Relaxed point defects in Bi7Ta3O18 (P1)

Each is one defect in a periodic cell, named by the atoms that it adds and removes. Nearby atoms may have rearranged, and its site needn't be the most stable one. Unless it was free, the lattice is the bulk crystal's, which may come from another functional.

O in place of one Ta atom (Bi28O73Ta11, charge -5), loosely relaxed in r2SCAN:
112
Lattice="-6.6452 -7.6147 0.0371 -6.6654 7.6114 0.032 1.1461 3.792 -16.2097" pbc="T T T"
Bi -5.366 3.796 -16.132
Bi -5.481 -3.801 -15.973
Bi -2.267 5.746 -15.978
Bi -8.905 5.779 -15.936
O -7.363 7.518 -15.276
O -4.275 9.229 -15.258
O -4.339 -1.609 -15.186
O -7.173 -0.022 -15.224
O -4.458 1.533 -15.172
O -4.366 5.897 -15.234
O -7.8 3.81 -15.136
O -1.209 3.944 -15.147
O -8.929 6.027 -13.655
O -2.276 6.028 -13.717
O -10.504 3.783 -13.556
O -3.893 3.762 -13.6
O -2.268 1.613 -13.521
O -8.931 1.56 -13.393
Ta -10.92 1.859 -13.264
O -6.221 9.868 -13.258
Bi -7.404 0.013 -13.163
Ta -4.288 1.863 -13.239
Ta -4.33 5.681 -13.2
Bi -7.441 7.656 -13.192
Ta -4.266 -1.935 -13.103
Bi -7.877 3.712 -13.055
Bi -1.236 3.741 -13.052
O -6.122 -2.364 -12.965
O -6.201 2.224 -13.029
O -6.176 5.278 -12.997
O -4.757 7.59 -13.018
O -4.692 -0.042 -12.892
O -3.579 -2.159 -11.354
O -3.653 5.48 -11.441
O -10.625 2.12 -11.32
O -3.847 2.107 -11.338
O -9.478 0.005 -9.846
O -1.35 2.305 -9.759
Bi -6.269 -3.747 -9.665
O -7.973 -2.283 -9.711
O -2.803 -0.018 -9.723
O -8.052 2.324 -9.737
Bi -6.269 3.855 -9.661
Bi -6.736 -0.032 -9.559
Ta -9.895 1.888 -9.56
Ta -3.194 1.9 -9.533
Ta -3.22 5.724 -9.496
Ta -3.25 -1.892 -9.374
O -7.994 5.315 -9.403
Bi -6.773 7.548 -9.388
O -5.248 -1.607 -9.283
O -5.246 5.979 -9.264
O -3.66 3.826 -9.184
O -5.228 1.53 -9.067
O -10.344 3.785 -9.107
O -11.908 1.549 -8.981
O -6.377 -3.834 -7.589
O -9.679 -1.539 -7.551
O -6.323 3.642 -7.592
O -6.977 -0.031 -7.505
O -9.798 1.551 -7.524
O -3.124 1.723 -7.533
O -3.274 -1.686 -7.423
O -6.83 7.696 -7.304
Bi -11.999 1.8 -6.694
Bi -5.201 1.798 -6.731
Bi -8.646 3.744 -6.738
Bi -2.059 3.721 -6.631
Bi -5.223 -2.016 -6.23
Bi -8.81 -0.026 -6.176
Bi -5.428 5.574 -6.233
O -4.156 3.622 -5.839
O -10.687 3.807 -5.679
O -7.596 5.361 -5.748
Bi -1.921 -0.339 -5.503
O -11.023 0.051 -5.475
O -4.398 -0.106 -5.349
O -7.885 2.351 -5.235
O -1.177 2.418 -5.186
O -8.436 -2.231 -5.031
O -5.245 5.453 -4.067
O -5.795 -2.324 -3.969
O -7.032 7.788 -3.935
O -2.534 -1.823 -3.833
O -7.345 -0.005 -3.772
O -5.68 2.35 -3.575
Bi -4.016 3.817 -3.465
O -5.635 -5.347 -3.268
Bi -3.996 -3.849 -3.323
Ta -7.641 -1.886 -3.256
Bi -11.386 0.015 -3.277
O -2.864 1.389 -3.262
Ta -7.702 1.994 -3.285
Bi -4.766 0.219 -3.193
O -9.604 1.598 -3.212
Ta -0.955 1.9 -3.229
O -7.896 -3.806 -2.693
O -3.288 -1.424 -2.627
O -9.431 -1.497 -2.476
O -8.021 3.653 -2.454
O -6.821 -1.623 -1.431
O -7.194 1.396 -1.41
O -7.436 -6.197 -1.272
O -4.543 4.122 -1.308
O -4.212 -3.773 -0.983
O -7.581 5.957 -0.799
O -11.307 -0.064 -0.75
O -4.428 0.123 -0.704
Bi -6.71 3.907 -0.591
Bi -6.449 -3.746 -0.349
Bi -10.11 -1.816 -0.269
Bi -3.101 -1.791 -0.332

O in place of one Ta atom (Bi28O73Ta11, charge -7), loosely relaxed in r2SCAN:
112
Lattice="-6.6452 -7.6147 0.0371 -6.6654 7.6114 0.032 1.1461 3.792 -16.2097" pbc="T T T"
Bi -5.623 3.742 -16.113
Bi 0.96 3.706 -16.1
Bi -9.167 1.894 -15.959
Bi -2.51 1.89 -15.898
Bi -9.152 5.67 -15.893
Bi -2.432 5.704 -15.889
O -4.585 -1.616 -15.158
O -4.605 1.58 -15.243
O -4.596 5.946 -15.197
O -7.528 7.319 -15.214
O -4.487 9.169 -15.178
O -7.384 -0.115 -15.14
O -1.443 3.953 -15.06
O -8.13 3.825 -14.999
O -6.526 9.787 -14.028
O -2.594 6.15 -13.678
O -9.18 1.619 -13.58
O -4.237 3.795 -13.616
O -9.202 5.97 -13.584
O -2.605 1.552 -13.518
O -10.845 3.781 -13.513
O -6.525 2.191 -13.225
Ta -4.527 5.666 -13.164
Ta -4.538 -1.915 -13.067
Bi -7.693 0.047 -13.076
Bi -7.606 7.43 -13.135
Ta -11.373 1.929 -13.02
Ta -4.576 1.908 -13.028
O -6.443 5.37 -13.009
O -6.395 -2.343 -12.898
O -4.99 -0.028 -12.886
Bi -1.148 3.488 -12.926
Bi -8.167 3.644 -12.888
O -5 7.611 -12.915
O -6.158 9.972 -11.693
O -10.321 2.162 -11.358
O -3.897 5.461 -11.365
O -3.907 -2.108 -11.298
O -4.486 2.292 -11.285
O -7.859 2.264 -10.045
O -7.924 5.231 -9.959
O -2.494 0.007 -9.902
O -9.444 0.017 -9.839
Bi -5.968 -3.918 -9.694
Bi -5.951 3.575 -9.688
Bi -6.882 7.975 -9.573
O -8.072 -2.349 -9.541
Ta -2.939 -1.744 -9.517
Ta -9.663 1.973 -9.536
Ta -3.267 5.803 -9.531
Bi -6.52 -0.104 -9.448
O -1.065 2.417 -9.297
O -11.723 1.727 -8.987
O -10.076 3.811 -9.008
O -5.21 6.137 -8.993
O -4.998 -1.491 -8.872
O -3.755 3.945 -8.911
O -5.509 1.626 -8.717
O -9.324 1.568 -7.586
Bi -2.101 3.418 -7.59
O -6.431 3.845 -7.556
O -6.251 -3.794 -7.506
O -2.682 -1.594 -7.537
O -9.761 -1.5 -7.431
O -6.955 -0.334 -7.403
O -6.967 7.864 -7.443
O -3.156 1.568 -7.153
Bi -5.266 5.686 -6.772
Bi -8.712 3.794 -6.616
Bi -5.505 -1.944 -6.503
Bi -12.126 1.929 -6.482
Bi -5.266 2.002 -6.524
Bi -8.788 -0.03 -6.156
Bi -2.111 0 -6.104
O -4.219 3.89 -5.835
O -10.74 3.731 -5.536
O -4.4 -0.113 -5.4
O -11.049 0.06 -5.397
O -7.452 -2.121 -5.294
O -0.704 2.092 -5.324
O -7.827 2.262 -5.186
O -7.803 5.265 -5.158
O -7.056 0.007 -3.601
O -5.578 2.254 -3.572
O -7.062 7.561 -3.58
O -2.75 1.505 -3.53
O -5.59 5.374 -3.466
O -5.524 -2.242 -3.394
Ta -7.515 -1.928 -3.371
O -9.413 -1.539 -3.366
Bi -4.071 3.833 -3.436
O -5.528 -5.389 -3.261
Bi -4.007 -3.815 -3.262
Bi -4.455 -0.012 -3.258
Ta -7.543 1.879 -3.291
Ta -0.866 1.876 -3.338
Ta -7.555 5.685 -3.282
Bi -11.121 -0.018 -3.22
O -2.784 -1.502 -3.143
O -9.422 1.479 -3.042
O -7.855 -3.825 -2.921
O -7.82 3.783 -2.725
O -7.485 -6.101 -1.331
O -7.362 -1.613 -1.338
O -7.204 1.587 -1.311
O -7.393 5.962 -1.249
O -4.533 3.893 -1.121
O -4.446 -3.712 -0.927
O -11.379 -0.112 -0.604
O -4.682 -0.077 -0.573
Bi -6.69 3.782 -0.387
Bi -6.677 -3.791 -0.349

O in place of one Ta atom (Bi28O73Ta11, charge +2, atomic moments summing to 0.9 μB), loosely relaxed in r2SCAN:
112
Lattice="-6.6452 -7.6147 0.0371 -6.6654 7.6114 0.032 1.1461 3.792 -16.2097" pbc="T T T"
Bi -5.467 -3.603 -16.167
Bi -9.084 1.824 -16.059
Bi -5.516 3.806 -16.097
Bi -2.371 1.979 -16.036
Bi -2.314 5.708 -16.003
Bi -8.868 5.773 -15.958
O -4.472 -1.758 -15.332
O -7.37 0.059 -15.302
O -4.453 1.588 -15.253
O -4.518 5.992 -15.298
O -7.327 7.456 -15.266
O -4.493 9.217 -15.298
O -7.998 3.867 -15.141
O -1.12 3.867 -15.148
O -2.399 6.015 -13.753
O -9.047 1.58 -13.706
O -2.36 1.615 -13.677
O -4.043 3.792 -13.678
O -9.064 6.072 -13.749
O -10.693 3.786 -13.619
Bi -7.512 0.032 -13.201
Ta -11.06 1.884 -13.192
Ta -4.38 1.888 -13.202
Ta -4.396 5.681 -13.153
Bi -7.512 7.624 -13.163
Ta -4.352 -1.935 -13.142
O -4.815 -0.026 -13.052
O -6.3 2.239 -13.114
O -6.308 9.847 -13.089
O -6.241 -2.285 -12.985
Bi -7.929 3.762 -13.025
Bi -1.228 3.805 -13.031
O -6.291 5.31 -13.016
O -4.854 7.592 -13.019
O -3.65 -2.136 -11.411
O -10.464 2.093 -11.379
O -3.846 2.083 -11.377
O -3.766 5.467 -11.406
O -9.44 -0.019 -9.809
O -2.77 -0.023 -9.788
O -1.314 2.299 -9.78
Bi -6.238 -3.741 -9.664
O -7.947 -2.298 -9.701
O -7.973 2.305 -9.721
Bi -6.242 3.865 -9.629
Bi -6.675 7.523 -9.551
Bi -6.661 -0.054 -9.515
Ta -9.799 1.883 -9.54
Ta -3.135 1.887 -9.544
O -7.95 5.332 -9.49
Ta -3.185 5.714 -9.464
Ta -3.216 -1.897 -9.436
O -5.198 -1.636 -9.227
O -10.261 3.787 -9.107
O -3.593 3.791 -9.125
O -5.203 5.975 -9.136
O -11.847 1.531 -9.015
O -5.168 1.543 -9.011
O -6.332 -3.89 -7.56
O -9.594 -1.596 -7.501
O -3.139 -1.577 -7.457
O -9.725 1.536 -7.52
O -3.019 1.602 -7.51
O -6.353 3.651 -7.525
O -6.855 -0.013 -7.425
O -6.888 7.774 -7.445
Bi -12.019 1.775 -6.794
Bi -5.194 1.805 -6.754
Bi -8.562 3.808 -6.658
Bi -1.976 3.765 -6.665
Bi -8.743 -0.008 -6.245
Bi -5.284 -2.034 -6.052
Bi -2.03 -0.17 -6.149
Bi -5.435 5.555 -6.146
O -4.057 3.688 -5.692
O -7.618 5.472 -5.686
O -4.37 -0.118 -5.355
O -11.058 -0.03 -5.402
O -7.77 2.279 -5.255
O -1.007 2.333 -5.275
O -10.441 3.979 -5.308
O -7.725 -2.242 -5.242
O -5.283 5.516 -3.854
O -5.458 -2.23 -3.722
O -7.165 0.022 -3.691
O -6.722 7.801 -3.65
Ta -0.912 1.868 -3.372
O -5.727 2.363 -3.365
Bi -4.011 3.833 -3.353
O -5.422 -5.391 -3.342
Ta -7.605 -1.889 -3.278
Bi -11.244 -0.048 -3.294
O -2.747 1.353 -3.325
Ta -7.668 1.923 -3.35
Bi -3.975 -3.881 -3.228
Bi -4.648 0.175 -3.203
O -9.625 1.349 -3.197
O -9.442 -1.543 -3.015
O -7.723 -3.8 -2.819
O -8.537 3.576 -2.801
O -3.072 -1.629 -2.657
O -1.694 -1.47 -2.641
O -7.05 -1.58 -1.41
O -7.864 6.034 -1.362
O -7.459 -5.947 -1.289
O -7.344 1.595 -1.303
O -4.355 -3.696 -1.151
O -11.406 -0.155 -1.161
O -4.395 3.851 -1.051
O -4.572 0.037 -0.608
Bi -6.636 -3.753 -0.43
Bi -6.61 3.675 -0.431

O in place of one Ta atom (Bi28O73Ta11, charge -2, atomic moments summing to 0.9 μB), loosely relaxed in r2SCAN:
112
Lattice="-6.6452 -7.6147 0.0371 -6.6654 7.6114 0.032 1.1461 3.792 -16.2097" pbc="T T T"
Bi -5.515 3.763 -16.123
Bi -5.496 -3.642 -16
Bi -9.16 1.881 -16.043
Bi -2.4 1.863 -16.007
Bi -2.394 5.657 -15.967
Bi -9.032 5.684 -15.945
O -4.519 -1.692 -15.222
O -7.346 -0.063 -15.227
O -4.501 1.536 -15.191
O -4.508 5.914 -15.235
O -7.435 7.523 -15.243
O -4.528 9.259 -15.239
O -7.983 3.806 -15.078
O -1.286 3.865 -15.063
O -9.089 1.567 -13.656
O -9.101 6.005 -13.687
O -2.431 5.992 -13.713
O -2.415 1.592 -13.616
O -10.737 3.786 -13.577
O -4.084 3.762 -13.605
Bi -7.573 -0.011 -13.173
Ta -11.123 1.869 -13.189
Ta -4.446 1.868 -13.167
Ta -4.458 5.665 -13.17
Bi -7.579 7.588 -13.171
Ta -4.406 -1.937 -13.081
O -6.36 9.856 -13.052
O -6.346 2.226 -13.031
Bi -7.997 3.735 -12.989
Bi -1.336 3.787 -12.966
O -6.339 5.291 -12.967
O -4.902 7.582 -12.985
O -6.29 -2.326 -12.916
O -4.858 -0.041 -12.917
O -3.669 -2.163 -11.377
O -10.507 2.112 -11.369
O -3.877 2.107 -11.357
O -3.754 5.475 -11.431
O -9.451 0.009 -9.866
O -2.782 -0.004 -9.813
O -1.323 2.321 -9.791
Bi -6.22 -3.717 -9.663
O -7.96 -2.286 -9.735
O -7.995 2.33 -9.728
Bi -6.667 -0.003 -9.556
Ta -9.827 1.9 -9.55
Bi -6.206 3.895 -9.647
Ta -3.148 1.905 -9.53
O -7.962 5.336 -9.495
Ta -3.192 5.743 -9.498
Bi -6.683 7.575 -9.508
Ta -3.211 -1.868 -9.399
O -5.217 -1.606 -9.242
O -3.622 3.828 -9.18
O -5.214 6.003 -9.211
O -10.29 3.801 -9.121
O -11.854 1.56 -9.007
O -5.187 1.565 -9.04
O -6.313 -3.855 -7.573
O -9.614 -1.535 -7.552
O -3.062 1.667 -7.555
O -6.288 3.67 -7.566
O -3.16 -1.589 -7.475
O -6.914 0.037 -7.491
O -9.748 1.551 -7.534
O -6.862 7.76 -7.418
Bi -8.603 3.808 -6.754
Bi -11.924 1.818 -6.707
Bi -5.185 1.847 -6.726
Bi -2.003 3.801 -6.719
Bi -8.75 -0.031 -6.204
Bi -5.245 -2.014 -6.143
Bi -5.462 5.557 -6.106
Bi -1.888 -0.129 -5.999
O -4.065 3.68 -5.783
O -10.608 3.846 -5.654
O -7.698 5.451 -5.688
O -10.988 -0.028 -5.469
O -7.878 -2.201 -5.29
O -4.266 -0.137 -5.346
O -7.718 2.374 -5.317
O -1.178 2.411 -5.309
O -6.975 7.81 -4.153
O -5.519 -2.279 -3.878
O -5.32 5.375 -3.948
O -7.063 -0.002 -3.749
O -5.517 2.188 -3.585
O -5.511 -5.36 -3.521
Ta -0.878 1.853 -3.421
Ta -7.611 1.972 -3.413
Bi -3.975 3.807 -3.372
Bi -3.985 -3.904 -3.324
Ta -7.567 -1.885 -3.323
Bi -11.292 -0.048 -3.305
O -9.474 1.513 -3.289
Bi -4.636 0.183 -3.23
O -2.75 1.407 -3.207
O -9.381 -1.506 -2.978
O -7.74 -3.79 -2.831
O -7.822 3.652 -2.643
O -2.827 -1.575 -2.482
O -8.164 6.233 -2.41
O -7.198 -6.099 -1.407
O -6.95 -1.616 -1.441
O -7.162 1.508 -1.372
O -4.56 3.91 -1.161
O -7.659 6.014 -1.123
O -4.445 -3.773 -1.034
O -11.301 -0.039 -0.607
O -4.579 -0.01 -0.556
Bi -6.744 3.654 -0.59
Bi -6.644 -3.788 -0.471

O in place of one Ta atom (Bi28O73Ta11, charge -4, atomic moments summing to 0.9 μB), loosely relaxed in r2SCAN:
112
Lattice="-6.6452 -7.6147 0.0371 -6.6654 7.6114 0.032 1.1461 3.792 -16.2097" pbc="T T T"
Bi -2.091 1.925 -16.173
Bi -5.422 3.806 -16.135
Bi -5.526 -3.837 -15.975
Bi -2.325 5.722 -15.971
Bi -8.967 5.73 -15.93
O -7.409 7.479 -15.267
O -4.384 -1.617 -15.157
O -7.211 -0.023 -15.206
O -4.488 1.529 -15.163
O -4.402 5.897 -15.222
O -4.287 9.236 -15.247
O -7.856 3.793 -15.115
O -1.236 3.955 -15.1
O -2.278 1.624 -13.681
O -2.315 6.024 -13.702
O -3.947 3.765 -13.595
O -8.964 6.007 -13.645
O -10.535 3.784 -13.532
O -8.958 1.563 -13.383
Ta -10.955 1.856 -13.251
Ta -4.343 1.87 -13.216
Ta -4.372 5.678 -13.193
Bi -7.474 7.62 -13.183
O -6.246 9.88 -13.228
Ta -4.302 -1.936 -13.088
Bi -7.461 -0.004 -13.149
O -6.218 2.236 -12.982
Bi -7.937 3.714 -13.034
Bi -1.243 3.762 -13.001
O -6.228 5.301 -12.987
O -4.807 7.592 -13.005
O -6.16 -2.364 -12.92
O -4.712 -0.038 -12.872
O -3.724 2.092 -11.383
O -3.684 5.484 -11.434
O -3.583 -2.156 -11.347
O -10.622 2.121 -11.312
O -9.455 0.009 -9.846
O -8.028 2.333 -9.756
O -7.956 -2.284 -9.736
O -2.763 -0.016 -9.732
O -1.31 2.306 -9.726
Bi -6.256 3.868 -9.673
Bi -6.237 -3.73 -9.648
Bi -6.705 -0.021 -9.571
Ta -9.868 1.895 -9.564
Ta -3.158 1.901 -9.533
Ta -3.199 5.729 -9.505
Ta -3.229 -1.884 -9.38
O -7.973 5.325 -9.409
Bi -6.733 7.571 -9.424
O -5.227 -1.598 -9.274
O -3.628 3.821 -9.189
O -5.224 5.99 -9.23
O -5.193 1.543 -9.108
O -10.313 3.793 -9.095
O -11.873 1.55 -8.965
O -6.332 -3.806 -7.564
O -9.636 -1.544 -7.557
O -6.312 3.639 -7.602
O -6.951 -0.016 -7.515
O -9.759 1.563 -7.52
O -3.093 1.687 -7.538
O -3.256 -1.653 -7.421
O -6.838 7.749 -7.333
Bi -11.925 1.833 -6.689
Bi -5.184 1.796 -6.741
Bi -8.606 3.77 -6.731
Bi -2.038 3.729 -6.641
Bi -5.402 5.557 -6.259
Bi -5.197 -1.999 -6.203
Bi -8.774 -0.037 -6.193
Bi -1.855 -0.2 -5.761
O -4.133 3.614 -5.845
O -7.574 5.433 -5.812
O -10.655 3.824 -5.649
O -11.006 0.038 -5.488
O -4.365 -0.063 -5.34
O -7.814 2.359 -5.247
O -1.229 2.354 -5.216
O -8.348 -2.235 -5.061
O -5.26 5.431 -4.089
O -0.42 0.154 -4.015
O -5.732 -2.328 -3.914
O -2.601 -1.786 -3.932
O -7.267 -0.014 -3.758
O -5.617 2.267 -3.56
Bi -3.991 3.823 -3.453
O -5.629 -5.372 -3.349
Bi -4.037 -3.909 -3.288
Bi -11.401 -0.04 -3.303
Ta -7.699 1.983 -3.306
Ta -7.617 -1.893 -3.25
Bi -4.735 0.249 -3.191
O -2.883 1.469 -3.172
O -9.584 1.58 -3.229
Ta -0.966 1.861 -3.238
O -7.86 -3.82 -2.731
O -3.027 -1.378 -2.732
O -7.926 3.689 -2.558
O -9.433 -1.511 -2.539
O -6.879 -1.636 -1.402
O -7.233 1.425 -1.403
O -7.382 -6.217 -1.3
O -4.592 4.131 -1.325
O -4.26 -3.784 -0.956
O -11.341 -0.09 -0.762
O -4.46 0.078 -0.65
O -7.727 5.927 -0.689
Bi -6.772 3.917 -0.619
Bi -6.504 -3.766 -0.336
Bi -10.155 -1.833 -0.262

O in place of one Bi atom (Bi27O73Ta12, charge +1), loosely relaxed in r2SCAN:
112
Lattice="-6.6452 -7.6147 0.0371 -6.6654 7.6114 0.032 1.1461 3.792 -16.2097" pbc="T T T"
Bi -5.471 -3.783 -16.16
Bi -9.027 1.903 -15.958
Bi -2.362 1.892 -15.979
Bi -2.361 5.697 -15.985
Bi -8.983 5.696 -15.933
O -4.461 -1.606 -15.256
O -4.492 5.967 -15.252
O -7.339 -0.023 -15.229
O -4.443 1.597 -15.239
O -7.328 7.621 -15.158
O -4.479 9.226 -15.249
O -7.922 3.832 -15.088
O -1.318 3.799 -15.114
O -9.053 1.609 -13.679
O -2.394 1.609 -13.651
O -2.421 6.016 -13.675
O -10.727 3.81 -13.619
O -4.054 3.815 -13.622
O -9.061 6.006 -13.643
Ta -4.423 -1.908 -13.163
Bi -7.54 0.001 -13.156
Ta -11.085 1.907 -13.173
Ta -4.428 1.914 -13.182
O -6.315 -2.262 -13.05
O -6.313 2.273 -13.062
Ta -4.424 5.7 -13.131
Bi -7.537 7.615 -13.071
O -4.848 0.006 -12.969
Bi -7.949 3.825 -12.981
Bi -1.302 3.794 -13.011
O -6.311 5.348 -13.027
O -4.843 7.617 -12.998
O -6.317 9.881 -13.04
O -3.851 -2.133 -11.379
O -10.436 2.156 -11.371
O -3.865 2.175 -11.37
O -3.866 5.506 -11.325
O -2.902 0.043 -9.85
O -8.033 5.205 -9.805
Bi -6.128 -3.838 -9.654
O -7.975 -2.217 -9.676
O -9.592 0.008 -9.736
O -1.391 2.497 -9.732
Bi -6.351 3.749 -9.656
Ta -3.137 1.922 -9.569
O -8.003 2.284 -9.624
Ta -3.129 -1.868 -9.529
Bi -6.584 -0.077 -9.498
Ta -9.889 1.908 -9.532
Ta -3.131 5.699 -9.481
O -10.252 3.843 -9.08
O -3.714 3.864 -9.086
O -5.202 -1.64 -9.022
O -5.223 1.617 -8.995
O -11.819 1.846 -8.964
O -6.241 7.092 -8.958
O -5.414 5.983 -8.89
O -6.581 7.499 -7.687
O -6.344 -3.793 -7.522
O -9.737 -1.601 -7.466
O -2.981 -1.602 -7.547
O -3.086 1.614 -7.531
O -6.401 3.69 -7.516
O -6.884 0.038 -7.415
O -9.755 1.572 -7.437
Bi -11.871 1.878 -6.731
Bi -5.282 1.856 -6.735
Bi -8.667 3.782 -6.674
Bi -2.027 3.775 -6.71
Bi -5.419 -2.065 -6.336
Bi -2.098 -0.057 -6.309
Bi -8.771 -0.041 -6.166
Bi -5.343 5.536 -6.112
O -10.837 3.695 -5.761
O -4.057 3.764 -5.707
O -7.696 -2.247 -5.392
O -11.028 -0.086 -5.404
O -4.021 -0.049 -5.38
O -7.824 2.297 -5.259
O -1.289 2.251 -5.29
O -7.928 5.406 -5.293
O -5.561 -2.241 -3.835
O -7.175 0.013 -3.792
O -0.628 0.002 -3.832
O -5.636 5.329 -3.842
O -5.605 -5.411 -3.574
O -5.59 2.199 -3.518
Ta -0.917 1.889 -3.386
Bi -4.066 -3.851 -3.332
Ta -7.555 -1.897 -3.337
Ta -7.554 1.891 -3.342
Bi -4.039 3.726 -3.271
Ta -7.623 5.706 -3.282
O -9.442 -1.526 -3.244
Bi -11.103 0.035 -3.2
Bi -4.409 0.015 -3.2
O -9.511 1.547 -3.14
O -2.828 -1.556 -2.981
O -2.864 1.589 -3.005
O -7.837 -3.793 -2.888
O -7.859 3.807 -2.846
O -7.108 -1.557 -1.479
O -7.04 6.067 -1.463
O -7.216 -6.007 -1.373
O -7.303 1.578 -1.361
O -4.464 -3.774 -1.157
O -4.457 3.843 -1.068
O -4.558 0.007 -0.722
O -11.197 0.034 -0.606
Bi -6.603 -3.843 -0.404
Bi -6.63 3.77 -0.36
Bi -6.647 0.017 0.035

O in place of one Bi atom (Bi27O73Ta12, charge +3), loosely relaxed in r2SCAN:
112
Lattice="-6.6452 -7.6147 0.0371 -6.6654 7.6114 0.032 1.1461 3.792 -16.2097" pbc="T T T"
Bi -5.465 3.832 -16.114
Bi -2.384 1.904 -16.017
Bi -9.017 5.671 -15.984
Bi -2.304 5.659 -15.994
Bi -8.998 1.927 -15.898
O -4.486 -1.683 -15.274
O -4.479 1.631 -15.261
O -4.441 5.988 -15.267
O -7.383 0.026 -15.204
O -7.317 7.633 -15.248
O -4.465 9.212 -15.231
O -7.968 3.8 -15.079
O -1.29 3.811 -15.13
O -2.406 1.605 -13.722
O -9.065 6.014 -13.7
O -2.385 5.982 -13.723
O -9.063 1.614 -13.607
O -4.052 3.801 -13.56
O -10.699 3.789 -13.542
Ta -4.434 -1.916 -13.227
Ta -4.444 1.889 -13.207
Ta -4.412 5.724 -13.195
Bi -7.555 7.622 -13.18
Bi -7.552 -0.005 -13.133
O -4.897 -0.022 -13.065
Ta -11.081 1.898 -13.096
O -6.295 5.338 -13.053
O -6.296 -2.295 -13.029
O -6.317 2.269 -13.05
Bi -7.939 3.83 -12.965
Bi -1.313 3.8 -13.018
O -4.896 7.623 -13.031
O -6.312 9.894 -13.029
O -3.772 -2.053 -11.398
O -3.844 1.94 -11.391
O -3.767 5.695 -11.411
O -10.507 2.043 -11.246
O -1.327 2.321 -9.896
O -7.96 -2.263 -9.813
O -7.933 5.361 -9.84
O -2.721 0.011 -9.657
Bi -6.365 -3.807 -9.621
Ta -3.194 -1.888 -9.587
Ta -3.159 1.929 -9.582
O -7.989 2.267 -9.57
Bi -6.278 3.89 -9.593
O -9.47 -0.008 -9.486
O -3.718 3.816 -9.507
Ta -3.198 5.683 -9.531
Bi -6.699 7.509 -9.54
Bi -6.591 -0.033 -9.41
Ta -9.847 1.898 -9.415
O -5.095 -1.59 -8.963
O -10.16 3.847 -8.988
O -5.201 6.019 -9.009
O -5.052 1.458 -8.875
O -11.933 1.607 -8.842
O -6.763 -3.814 -7.531
O -2.659 -1.612 -7.503
O -2.986 2.234 -7.519
O -6.354 3.777 -7.482
O -2.887 5.531 -7.495
O -9.782 1.646 -7.366
O -7.222 7.1 -7.43
O -6.84 0.09 -7.32
O -1.948 -0.436 -7.07
Bi -5.119 1.808 -6.63
Bi -8.659 3.766 -6.628
Bi -11.93 1.913 -6.511
Bi -1.999 3.837 -6.511
Bi -5.43 -1.931 -6.205
Bi -5.557 5.598 -6.178
Bi -8.729 0.105 -6.109
O -4.166 -3.848 -5.787
O -4.462 -0.044 -5.502
O -11.081 0.033 -5.425
O -3.904 3.846 -5.437
O -7.661 -2.254 -5.335
O -7.967 2.1 -5.254
O -1.061 2.428 -5.269
O -7.619 5.183 -5.239
O -5.545 -2.095 -3.808
O -5.548 5.365 -3.771
O -7.37 -0.023 -3.748
O -5.649 2.295 -3.674
O -7.142 7.626 -3.71
O -5.528 -5.51 -3.552
Ta -0.894 1.904 -3.373
Bi -4.053 -3.859 -3.269
Bi -4.448 0.064 -3.345
Ta -7.634 1.914 -3.256
Bi -4.166 3.801 -3.306
Ta -7.651 5.746 -3.334
O -9.476 -2.068 -3.184
Ta -7.518 -1.926 -3.24
O -2.812 -1.46 -3.179
Bi -11.207 0.074 -3.202
O -2.911 1.981 -3.206
O -9.54 1.595 -2.991
O -7.444 -3.823 -2.777
O -7.928 3.818 -2.846
O -7.099 5.992 -1.457
O -7.365 -6.091 -1.388
O -7.178 -1.534 -1.403
O -7.19 1.551 -1.4
O -4.4 3.85 -1.247
O -4.479 -3.784 -1.106
O -11.239 0.034 -0.651
O -4.564 0.001 -0.672
Bi -6.638 -3.829 -0.365
Bi -6.631 3.839 -0.354
Bi -6.679 7.591 0.032
